Relaxed structures from a DFT study of an O vacancy near the interface of amorphous Al2O3 on amorphous InGaZn4O7

They can include metastable forms and reference structures, such as a clean host or a free molecule. Learned potentials proposed many of the starting structures, and made any amorphous part.

A reaction's end (Al52Ga11HIn11O154Zn44, charge +1), relaxed in r2SCAN:
273
Lattice="11 0 0 0 11 0 0 0 25.5228" pbc="T T T"
Al 3.615 1.343 0.05
Zn 3.555 4.376 0.053
Zn 0.551 1.323 0.213
O 5.507 3.877 0.175
O 8.558 7.745 0.183
Al 10.674 4.57 0.359
Zn 2.251 6.947 0.367
Zn 10.514 7.887 0.448
Zn 5.085 8.631 0.394
Ga 6.642 0.494 0.518
O 7.002 9.724 0.593
In 7.558 5.812 0.67
O 3.198 8.822 0.79
Zn 8.616 2.309 1.421
O 2.99 5.588 1.448
O 6.014 7.193 1.441
O 3.948 1.873 1.706
O 10.42 1.557 1.844
O 6.872 1.369 2.123
O 7.756 3.985 2.073
O 0.866 7.593 2.095
In 7.748 8.45 2.135
O 10.843 4.468 2.151
In 5.696 3.191 2.278
Zn 4.462 6.509 2.383
Zn 1.349 5.692 2.584
O 8.708 6.605 2.582
Zn 2.353 8.889 2.625
Zn 10.71 10.899 2.805
O 9.54 9.364 2.982
O 1.671 10.678 3.045
Ga 3.051 0.951 3.054
Zn 0.336 2.777 3.178
O 4.884 4.876 3.337
Zn 10.483 7.675 3.528
In 8.952 4.817 3.645
O 3.8 7.906 3.614
O 6.957 9.576 3.678
Zn 6.333 0.605 3.838
O 2.166 2.433 3.812
O 4.415 10.974 3.803
O 5.464 2.495 4.406
Zn 5.24 8.982 4.436
O 1.95 5.458 4.453
Ga 8.659 10.015 4.629
O 10.214 3.376 4.725
In 3.438 3.847 4.669
O 10.296 0.173 4.811
Zn 5.749 5.774 4.842
O 0.951 8.39 4.835
O 9.959 6.323 5.061
Zn 2.62 7.286 5.063
Zn 1.065 10.348 5.173
O 7.571 5.018 5.279
O 7.672 0.442 5.366
O 6.383 7.398 5.586
Zn 4.344 0.612 5.659
In 0.384 4.834 5.768
Zn 9.45 1.574 5.929
Ga 8.159 6.868 5.927
O 8.941 8.663 5.857
O 2.483 0.3 6.13
O 4.655 4.675 6.101
In 6.473 3.26 6.172
O 5.019 9.778 6.211
In 10.804 7.995 6.593
O 1.842 3.584 6.685
O 3.31 7.706 6.81
Zn 6.633 10.801 6.903
Zn 1.514 1.652 6.992
O 5.431 1.484 7.053
O 8.237 2.498 7.138
Zn 5.397 8.149 7.235
Zn 2.94 9.628 7.28
O 0.59 6.196 7.435
O 0.864 9.528 7.456
O 10.733 1.475 7.637
O 8.735 6.878 7.761
Zn 4.695 5.125 7.981
O 6.264 4.044 8.211
Zn 2.385 6.786 8.188
O 6.758 9.613 8.415
Zn 9.729 2.89 8.544
Ga 1.991 3.824 8.542
Zn 4.254 1.236 8.568
O 5.616 6.761 8.554
Zn 0.095 10.818 8.659
Zn 7.019 2.35 8.762
Zn 7.314 5.632 8.837
O 2.553 2.099 8.94
Zn 10.241 5.764 8.926
O 3.892 10.338 8.857
O 3.133 5.12 9.144
In 8.354 8.517 9.144
O 8.81 4.497 9.349
O 0.404 4.048 9.411
O 9.539 10.14 9.689
O 2.36 7.738 9.813
O 5.719 1.403 9.929
O 8.572 2.07 10.071
Zn 5.734 10.253 10.061
O 10.439 7.201 10.258
Zn 5.559 7.279 10.408
O 1.137 10.881 10.363
O 7.558 7.109 10.46
In 2.901 9.63 10.554
Ga 8.574 0.388 10.78
In 2.147 1.677 11.011
Ga 1.096 7.202 10.981
Ga 8.433 3.722 11.096
Zn 3.494 5.108 11.218
O 4.771 8.854 11.213
O 6.61 3.952 11.335
O 7.222 10.331 11.33
Ga 5.444 2.503 11.367
Zn 0.408 4.404 11.363
O 3.734 3.195 11.547
Zn 10.751 9.958 11.5
O 3.519 0.3 11.769
O 9.623 4.978 11.843
Zn 9.01 6.998 11.768
O 1.712 5.778 12.045
O 4.925 6.176 11.978
O 0.717 2.671 12.141
O 1.376 8.71 12.102
O 9.732 0.448 12.198
O 9.549 8.717 12.668
Zn 6.486 5.344 12.764
H 2.029 8.329 12.793
O 8.454 2.706 12.887
Zn 4.767 7.905 12.961
Zn 7.837 9.648 13.026
O 5.669 1.633 13.101
Ga 10.167 2.013 13.113
Al 4.154 0.561 13.365
O 8.018 6.29 13.596
Zn 9.668 5.299 13.796
O 2.902 7.644 13.811
Zn 4.302 3.296 13.98
Al 1.969 6.079 14.035
Zn 0.011 8.737 13.978
Ga 7.11 2.455 14.11
Zn 1.564 2.697 14.132
O 6.321 8.341 14.097
O 3.194 1.687 14.208
O 2.723 4.455 14.209
O 0.207 6.721 14.231
O 6.174 4.102 14.313
O 4.202 10.011 14.297
O 0.21 1.227 14.358
O 10.546 3.744 14.385
O 7.214 10.624 14.605
Al 2.797 9.03 14.939
Al 7.547 7.338 14.973
Al 5.768 9.768 15.249
Al 0.317 10.939 15.453
O 7.766 1.897 15.764
O 9.019 7.877 15.823
Al 8.08 0.191 16.001
Al 5.887 4.783 16.041
O 4.326 5.704 16.018
O 1.814 6.003 15.972
O 9.687 10.471 16.016
O 4.576 3.246 16.117
Al 10.761 3.778 16.11
Al 2.962 4.411 16.119
Al 0.191 6.717 16.064
O 1.493 3.227 16.227
O 6.805 6.38 16.222
O 5.324 0.167 16.533
O 10.098 5.427 16.583
O 3.102 8.565 16.554
O 6.315 8.888 16.696
O 1.069 0.415 16.883
O 7.392 4.163 16.96
Al 9.704 8.98 16.989
Al 4.833 1.791 17.087
O 0.318 8.216 17.055
O 9.852 2.845 17.222
Al 1.623 1.925 17.465
Al 7.949 2.546 17.523
Al 8.538 5.372 17.539
Al 3.514 6.397 17.475
O 7.699 10.99 17.74
Al 6.402 7.449 17.802
Al 1.905 8.691 17.846
O 3.291 1.533 17.934
O 3.042 4.679 17.922
Al 6.041 10.235 17.983
O 6.154 2.345 18.191
O 5.03 6.507 18.45
O 7.778 6.601 18.568
O 2.427 7.209 18.602
O 9.463 9.422 18.686
O 1.081 2.861 18.875
O 2.2 10.062 18.871
O 8.774 1.889 19.079
Al 10.197 3.049 19.093
O 9.162 4.557 19.078
O 5.944 8.801 19.076
O 5.08 0.132 19.334
Al 8.912 0.127 19.252
Al 3.321 0.367 19.277
Al 2.483 4.112 19.474
Al 5.734 3.078 19.724
O 1.137 5.254 20.044
O 3.928 3.075 20.105
O 6.457 4.669 20.062
Al 5.197 5.908 20.11
O 0.73 8.398 20.129
Al 10.001 8.488 20.074
Al 8.186 5.604 20.157
O 10.664 0.245 20.266
Al 2.031 6.936 20.327
Al 1.175 10.139 20.445
O 9.346 6.969 20.472
O 3.564 5.567 20.636
Al 5.027 8.628 20.584
O 7.74 10.79 20.569
O 2.436 0.433 20.817
Al 6.093 0.33 20.882
O 10.539 3.021 20.926
O 3.296 8.318 20.979
O 5.897 2.056 21.155
O 5.854 7.147 21.201
Al 0.563 4.36 21.428
Al 10.735 1.424 21.674
O 9.513 9.171 21.65
O 5.282 9.97 21.673
Al 4.247 2.616 21.86
O 2.178 3.746 22.047
O 8.361 5.532 22.03
O 1.813 6.616 22.134
Al 9.019 7.282 22.198
Al 8.399 10.471 22.237
O 0.945 10.051 22.369
O 9.222 1.122 22.522
Al 3.275 5.321 22.513
Al 2.341 0.312 22.606
O 3.958 1.135 22.792
O 4.707 4.074 22.815
Al 2.959 8.057 22.754
O 6.827 0.309 23.004
O 1.05 1.605 22.951
O 10.775 4.794 22.97
O 7.625 7.927 23.017
Al 5.965 7.21 23.099
O 4.199 6.818 23.162
O 10.425 7.477 23.287
O 7.54 3.367 23.406
Al 8.942 4.568 23.352
Al 10.61 9.294 23.39
Al 5.061 10.551 23.403
O 3.248 9.832 23.5
Al 7.89 1.649 23.559
Al 0.808 6.342 23.667
Al 1.63 3.253 23.782
O 8.96 9.938 23.904
Al 6.028 4.206 24.008
O 2.268 5.079 24.094
O 5.748 8.856 24.11
O 6.525 5.869 24.22
O 1.926 7.849 24.229
Al 7.696 8.879 24.567
O 3.014 2.727 24.76
Al 2.114 9.556 25.023
O 5.042 0.399 25.101
O 0.388 3.15 25.122
O 9.065 4.723 25.136
O 0.292 9.525 25.101
O 8.017 1.466 25.285
O 0.339 6.133 25.439
O 2.171 0.309 25.518

A reaction's end (Al52Ga11HIn11O154Zn44, charge +1), relaxed in r2SCAN:
273
Lattice="11 0 0 0 11 0 0 0 25.5228" pbc="T T T"
Al 3.613 1.343 0.048
Zn 3.552 4.378 0.054
Zn 0.552 1.33 0.208
O 5.504 3.878 0.173
O 8.557 7.744 0.177
Al 10.675 4.572 0.356
Zn 2.245 6.953 0.37
Zn 5.086 8.629 0.391
Ga 6.636 0.493 0.521
Zn 10.512 7.89 0.454
O 6.998 9.722 0.585
In 7.558 5.81 0.67
O 3.199 8.828 0.786
Zn 8.608 2.304 1.422
O 2.988 5.593 1.443
O 6.009 7.192 1.439
O 3.946 1.871 1.704
O 10.419 1.562 1.835
O 6.866 1.365 2.123
O 7.756 3.985 2.069
O 10.85 4.47 2.147
O 0.87 7.598 2.098
In 7.746 8.448 2.129
In 5.696 3.196 2.279
Zn 4.456 6.515 2.389
Zn 1.353 5.696 2.588
O 8.701 6.601 2.574
Zn 2.365 8.889 2.624
Zn 10.704 10.896 2.78
O 9.544 9.359 2.963
O 1.672 10.679 3.036
Ga 3.054 0.958 3.057
Zn 0.333 2.777 3.175
O 4.868 4.878 3.334
Zn 10.487 7.679 3.533
In 8.945 4.819 3.645
O 3.799 7.912 3.628
O 6.958 9.588 3.661
O 2.161 2.43 3.818
O 4.402 10.985 3.832
Zn 6.314 0.626 3.857
O 5.489 2.514 4.39
Zn 5.27 8.96 4.444
O 1.953 5.472 4.455
Ga 8.657 10.021 4.608
O 10.205 3.376 4.717
In 3.428 3.848 4.679
O 10.297 0.172 4.787
Zn 5.745 5.762 4.834
O 0.942 8.393 4.856
O 9.958 6.325 5.055
Zn 2.619 7.303 5.087
Zn 1.067 10.349 5.118
O 7.571 5.025 5.282
O 7.683 0.449 5.356
O 6.361 7.39 5.58
Zn 4.307 0.531 5.708
In 0.38 4.84 5.756
O 8.924 8.661 5.829
Zn 9.445 1.582 5.907
Ga 8.139 6.874 5.921
O 4.656 4.672 6.105
O 2.443 0.234 6.174
In 6.463 3.256 6.173
O 5.082 9.767 6.211
O 1.844 3.583 6.644
In 10.773 7.979 6.599
O 3.28 7.725 6.848
Zn 6.665 10.802 6.906
O 5.425 1.471 7.04
Zn 1.525 1.653 6.997
O 8.223 2.49 7.136
Zn 5.349 8.154 7.243
O 0.589 6.18 7.442
Zn 2.821 9.605 7.4
O 10.722 1.485 7.598
O 0.805 9.453 7.562
O 8.746 6.897 7.753
Zn 4.711 5.144 7.981
O 6.272 4.049 8.217
Zn 2.348 6.822 8.247
Zn 9.721 2.888 8.523
Ga 2.011 3.849 8.495
O 6.774 9.664 8.458
Zn 4.263 1.179 8.559
O 5.639 6.78 8.553
Zn 0.066 10.852 8.646
Zn 7.001 2.334 8.756
Zn 7.328 5.637 8.835
O 2.595 2.127 8.861
Zn 10.275 5.763 8.948
O 3.861 10.307 8.909
O 3.139 5.136 9.124
In 8.341 8.517 9.143
O 8.83 4.505 9.341
O 0.434 4.001 9.405
O 9.528 10.137 9.713
O 5.706 1.4 9.937
O 2.413 7.71 9.904
O 8.57 2.066 10.057
Zn 5.732 10.257 10.102
O 10.474 7.129 10.321
O 1.16 10.985 10.281
Zn 5.564 7.305 10.409
O 7.573 7.105 10.469
In 2.861 9.629 10.661
Ga 8.579 0.402 10.817
In 2.168 1.724 10.923
Ga 8.424 3.713 11.065
Ga 1.121 7.277 11.103
Zn 3.5 5.142 11.19
O 4.79 8.873 11.247
O 6.61 3.941 11.331
Zn 0.447 4.431 11.324
Ga 5.424 2.51 11.364
Zn 10.745 9.921 11.392
O 7.213 10.393 11.394
O 3.717 3.212 11.508
O 3.472 0.333 11.804
Zn 9.028 6.993 11.787
O 9.647 4.888 11.867
O 4.959 6.162 11.952
O 1.734 5.768 12.067
O 1.238 8.849 12.07
O 9.836 0.492 12.154
O 0.768 2.69 12.181
O 9.508 8.698 12.715
Zn 6.499 5.329 12.764
O 8.414 2.649 12.868
Zn 4.754 7.87 12.965
Zn 7.803 9.584 13.04
O 5.624 1.66 13.123
Ga 10.161 2.081 13.062
H 0.78 0.481 13.43
Al 4.128 0.562 13.39
O 8.052 6.226 13.613
Zn 9.719 5.235 13.794
Zn 0.189 8.69 13.796
O 3.014 7.553 13.867
Zn 4.33 3.266 14.026
Al 2.014 6.09 14.015
Ga 7.099 2.432 14.12
Zn 1.62 2.817 14.07
O 6.352 8.312 14.105
O 0.372 0.958 14.167
O 3.154 1.678 14.243
O 2.766 4.465 14.222
O 0.216 6.659 14.193
O 6.189 4.094 14.328
O 4.216 10.004 14.299
O 10.515 3.549 14.398
O 7.202 10.63 14.603
Al 2.836 8.955 14.894
Al 7.58 7.298 14.969
Al 5.775 9.752 15.246
Al 0.366 10.749 15.497
O 7.793 1.886 15.762
O 9.044 7.794 15.87
Al 8.084 0.176 15.993
O 4.338 5.699 16.038
O 1.796 5.999 15.973
Al 0.159 6.725 16.023
O 9.685 10.426 15.982
O 4.576 3.239 16.128
Al 10.757 3.751 16.128
Al 2.96 4.43 16.128
Al 5.891 4.772 16.051
O 1.491 3.228 16.201
O 6.829 6.359 16.235
O 5.328 0.159 16.538
O 10.08 5.391 16.515
O 3.112 8.561 16.547
O 6.341 8.888 16.7
O 0.988 0.486 16.863
O 7.388 4.141 16.968
O 0.323 8.226 17.035
Al 9.687 8.95 16.996
Al 4.829 1.779 17.093
O 9.857 2.812 17.232
Al 1.62 1.948 17.466
Al 7.947 2.526 17.532
Al 8.516 5.384 17.506
Al 3.521 6.407 17.479
O 7.714 -0.001 17.737
Al 6.409 7.452 17.808
Al 1.912 8.679 17.833
O 3.279 1.52 17.923
O 3.038 4.684 17.927
Al 6.051 10.237 17.983
O 6.15 2.329 18.194
O 5.034 6.515 18.456
O 7.783 6.605 18.569
O 2.43 7.212 18.607
O 9.462 9.42 18.685
O 2.169 10.074 18.839
O 1.08 2.881 18.872
O 9.175 4.569 19.047
O 8.763 1.898 19.099
Al 10.193 3.053 19.095
O 5.952 8.805 19.077
O 5.073 0.127 19.331
Al 8.917 0.134 19.259
Al 3.314 0.354 19.266
Al 2.49 4.128 19.488
Al 5.737 3.076 19.721
O 1.134 5.266 20.046
O 3.931 3.074 20.1
O 6.463 4.666 20.053
Al 8.198 5.601 20.143
Al 5.202 5.905 20.112
O 0.728 8.401 20.13
Al 9.999 8.487 20.074
O 10.658 0.252 20.26
Al 2.026 6.944 20.328
Al 1.165 10.142 20.436
O 9.354 6.965 20.471
O 3.565 5.563 20.631
Al 5.029 8.626 20.582
O 7.736 10.788 20.564
O 2.435 0.419 20.807
Al 6.089 0.329 20.881
O 10.536 3.027 20.925
O 3.296 8.32 20.974
O 5.899 2.055 21.152
O 5.855 7.146 21.199
Al 0.559 4.368 21.427
O 9.509 9.173 21.645
Al 10.731 1.429 21.673
O 5.281 9.967 21.671
Al 4.251 2.616 21.855
O 2.175 3.752 22.038
O 8.362 5.528 22.02
O 1.815 6.62 22.133
Al 9.018 7.278 22.195
Al 8.395 10.471 22.235
O 0.936 10.057 22.363
O 9.218 1.123 22.519
Al 3.274 5.322 22.512
Al 2.338 0.311 22.598
O 3.955 1.134 22.781
O 4.707 4.075 22.81
Al 2.961 8.058 22.752
O 1.052 1.609 22.94
O 6.825 0.309 22.999
O 10.773 4.8 22.968
O 7.626 7.925 23.014
Al 5.966 7.209 23.097
O 4.199 6.817 23.157
O 10.426 7.479 23.281
O 7.538 3.367 23.404
Al 8.939 4.57 23.35
Al 10.607 9.296 23.388
Al 5.059 10.549 23.401
O 3.244 9.833 23.494
Al 7.887 1.648 23.558
Al 0.808 6.345 23.666
Al 1.632 3.256 23.777
O 8.957 9.939 23.9
Al 6.026 4.206 24.008
O 2.267 5.079 24.089
O 5.745 8.854 24.103
O 6.528 5.868 24.215
O 1.928 7.851 24.227
Al 7.695 8.878 24.564
O 3.016 2.728 24.754
Al 2.112 9.557 25.02
O 5.039 0.4 25.096
O 0.389 3.155 25.114
O 9.066 4.724 25.133
O 0.29 9.524 25.098
O 8.011 1.463 25.284
O 0.337 6.138 25.437
O 2.168 0.312 25.508

A reaction's end (Al52Ga11HIn11O154Zn44, charge +1), relaxed in r2SCAN:
273
Lattice="11 0 0 0 11 0 0 0 25.5228" pbc="T T T"
Al 3.628 1.35 0.04
Zn 3.562 4.384 0.052
Zn 0.563 1.332 0.204
O 5.515 3.887 0.171
O 8.567 7.748 0.174
Al 10.686 4.575 0.352
Zn 2.254 6.959 0.372
Zn 10.521 7.897 0.447
Zn 5.093 8.633 0.386
Ga 6.65 0.496 0.516
O 7.012 9.727 0.581
In 7.567 5.816 0.67
O 3.21 8.835 0.793
Zn 8.618 2.312 1.411
O 2.991 5.595 1.445
O 6.013 7.197 1.436
O 3.952 1.879 1.697
O 10.425 1.563 1.828
O 6.876 1.368 2.119
O 7.763 3.987 2.065
O 10.852 4.472 2.144
O 0.87 7.603 2.095
In 7.748 8.452 2.126
In 5.705 3.199 2.272
Zn 4.459 6.521 2.385
Zn 1.351 5.701 2.584
O 8.699 6.603 2.572
Zn 2.363 8.892 2.628
Zn 10.698 10.9 2.779
Ga 3.05 0.96 3.04
O 9.54 9.362 2.966
O 1.667 10.683 3.034
Zn 0.329 2.78 3.173
O 4.875 4.881 3.323
Zn 10.486 7.68 3.529
In 8.945 4.82 3.643
O 3.792 7.907 3.63
O 6.953 9.589 3.659
Zn 6.313 0.625 3.846
O 2.159 2.43 3.808
O 4.398 10.985 3.815
O 5.486 2.513 4.378
Zn 5.261 8.964 4.436
O 1.948 5.47 4.452
Ga 8.651 10.02 4.612
O 10.203 3.376 4.716
In 3.428 3.85 4.652
O 10.286 0.177 4.789
Zn 5.741 5.763 4.831
O 0.94 8.399 4.848
O 9.957 6.325 5.047
Zn 2.614 7.3 5.092
Zn 1.059 10.355 5.119
O 7.565 5.024 5.276
O 7.668 0.445 5.358
O 6.358 7.396 5.567
Zn 4.289 0.543 5.685
In 0.378 4.84 5.758
O 8.924 8.659 5.831
Zn 9.431 1.579 5.913
Ga 8.136 6.871 5.913
O 4.639 4.671 6.088
O 2.431 0.249 6.173
In 6.449 3.252 6.167
O 5.035 9.764 6.205
In 10.776 7.982 6.593
O 1.823 3.584 6.667
O 3.252 7.721 6.86
Zn 6.631 10.8 6.894
O 5.394 1.47 7.026
Zn 1.504 1.658 7.005
O 8.205 2.489 7.135
Zn 5.344 8.147 7.226
O 0.578 6.186 7.44
Zn 2.837 9.615 7.381
O 10.704 1.476 7.609
O 0.81 9.458 7.554
O 8.723 6.874 7.741
Zn 4.656 5.124 7.968
O 6.234 4.047 8.202
Zn 2.323 6.842 8.276
O 6.754 9.618 8.413
Zn 4.225 1.217 8.549
Zn 9.704 2.88 8.533
Ga 1.968 3.849 8.521
O 5.563 6.762 8.526
Zn 0.05 10.836 8.645
Zn 6.99 2.351 8.76
Zn 7.285 5.627 8.819
O 2.55 2.128 8.9
Zn 10.239 5.74 8.922
O 3.849 10.324 8.918
O 3.099 5.145 9.141
In 8.342 8.504 9.128
O 8.788 4.484 9.341
O 0.389 4.021 9.415
O 9.504 10.138 9.698
O 5.671 1.427 9.904
O 2.338 7.746 9.94
Zn 5.67 10.241 10.017
O 8.554 2.046 10.063
O 10.421 7.13 10.274
O 1.157 10.957 10.294
O 7.487 7.073 10.385
Zn 5.49 7.282 10.375
In 2.847 9.636 10.674
Ga 8.528 0.37 10.797
In 2.142 1.712 10.976
Ga 8.419 3.682 11.077
Ga 1.04 7.288 11.117
Zn 3.446 5.117 11.204
O 4.752 8.848 11.244
O 7.097 10.431 11.325
Ga 5.408 2.49 11.364
O 6.605 3.911 11.352
Zn 0.399 4.428 11.359
Zn 10.766 10.009 11.421
O 3.704 3.199 11.535
Zn 8.913 6.879 11.68
O 3.469 0.32 11.821
O 9.591 4.935 11.851
O 4.916 6.142 11.943
O 0.712 2.686 12.144
O 1.69 5.783 12.079
O 9.719 0.417 12.188
O 1.051 8.795 12.2
O 9.193 8.639 12.54
Zn 6.441 5.304 12.764
O 8.483 2.689 12.906
Zn 4.722 7.842 12.956
Zn 7.575 9.587 12.968
O 5.646 1.637 13.11
Ga 10.194 1.962 13.095
Al 4.136 0.564 13.403
O 7.986 6.211 13.622
Zn 10.677 8.306 13.592
Zn 9.537 5.117 13.812
O 2.988 7.565 13.882
Zn 4.323 3.275 14.03
Al 2.017 6.072 14.021
Ga 7.118 2.422 14.102
Zn 1.585 2.719 14.114
O 6.296 8.316 14.111
O 2.742 4.439 14.231
O 0.299 1.159 14.294
O 3.201 1.681 14.287
O 6.192 4.074 14.331
O 0.234 6.64 14.281
O 4.232 10.016 14.328
O 10.562 3.691 14.428
O 7.194 10.632 14.599
Al 2.932 8.936 14.946
H 1.372 9.742 14.89
Al 7.55 7.319 14.963
Al 5.781 9.771 15.277
Al 0.342 0.081 15.578
O 7.819 1.886 15.75
O 9.046 7.877 15.766
O 9.737 10.431 15.915
Al 8.122 0.176 15.958
O 4.365 5.69 16.025
O 1.864 5.999 16.012
O 4.601 3.24 16.145
Al 10.79 3.789 16.148
Al 2.996 4.409 16.145
Al 5.916 4.772 16.054
Al 0.244 6.691 16.09
O 6.84 6.373 16.242
O 1.516 3.242 16.258
O 5.338 0.156 16.561
O 10.126 5.434 16.621
O 3.178 8.494 16.587
O 6.37 8.892 16.704
Al 9.733 8.97 16.944
O 7.42 4.147 16.964
O 0.372 8.254 16.975
O 0.938 0.535 17.063
Al 4.851 1.783 17.105
O 9.873 2.852 17.246
Al 3.519 6.43 17.445
Al 1.648 2.005 17.55
Al 7.976 2.525 17.521
Al 8.548 5.367 17.552
O 7.761 10.995 17.706
Al 6.423 7.454 17.809
Al 1.94 8.673 17.849
O 3.307 1.531 17.947
O 3.08 4.689 17.946
Al 6.094 10.244 17.993
O 6.183 2.331 18.194
O 5.03 6.542 18.451
O 7.794 6.605 18.576
O 2.416 7.19 18.608
O 9.503 9.415 18.648
O 2.235 10.054 18.85
O 1.1 2.928 18.939
O 8.789 1.891 19.09
Al 10.202 3.063 19.116
O 9.169 4.563 19.095
O 5.986 8.812 19.082
Al 8.957 0.131 19.244
O 5.114 0.137 19.338
Al 3.354 0.352 19.276
Al 2.523 4.171 19.522
Al 5.762 3.08 19.72
O 3.961 3.082 20.115
O 6.467 4.678 20.052
O 1.133 5.295 20.062
Al 5.201 5.912 20.096
O 0.741 8.412 20.114
Al 10.011 8.491 20.059
Al 8.193 5.614 20.165
O 10.682 0.253 20.257
Al 2.026 6.955 20.333
Al 1.191 10.146 20.431
O 9.364 6.974 20.471
O 3.57 5.563 20.632
Al 5.046 8.629 20.577
O 7.768 10.784 20.55
O 2.456 0.425 20.804
Al 6.126 0.331 20.89
O 10.527 3.032 20.949
O 3.312 8.323 20.972
O 5.939 2.062 21.153
O 5.864 7.144 21.193
Al 0.557 4.376 21.427
O 9.532 9.177 21.637
Al 10.749 1.43 21.674
O 5.3 9.968 21.668
Al 4.296 2.615 21.857
O 2.174 3.771 22.036
O 8.367 5.545 22.031
O 1.83 6.639 22.14
Al 9.036 7.293 22.195
Al 8.419 10.471 22.228
O 0.958 10.059 22.359
O 9.238 1.12 22.519
Al 3.283 5.327 22.514
Al 2.359 0.316 22.595
O 3.98 1.135 22.776
O 4.72 4.079 22.813
Al 2.975 8.064 22.753
O 1.073 1.611 22.939
O 6.843 0.311 22.982
O 10.78 4.817 22.971
O 7.637 7.939 23.004
Al 5.98 7.212 23.091
O 4.214 6.821 23.157
O 10.44 7.491 23.285
O 7.552 3.373 23.401
Al 8.95 4.579 23.351
Al 10.628 9.304 23.388
Al 5.074 10.55 23.396
Al 7.903 1.653 23.549
O 3.261 9.839 23.494
Al 0.821 6.352 23.668
Al 1.647 3.261 23.771
O 8.975 9.941 23.896
Al 6.041 4.214 24.007
O 2.28 5.086 24.091
O 5.758 8.858 24.102
O 6.543 5.876 24.214
O 1.944 7.86 24.233
Al 7.709 8.884 24.559
O 3.032 2.734 24.745
Al 2.127 9.564 25.023
O 5.055 0.406 25.089
O 0.403 3.159 25.109
O 9.075 4.725 25.135
O 0.304 9.535 25.099
O 8.022 1.467 25.275
O 0.347 6.142 25.437
O 2.183 0.319 25.509
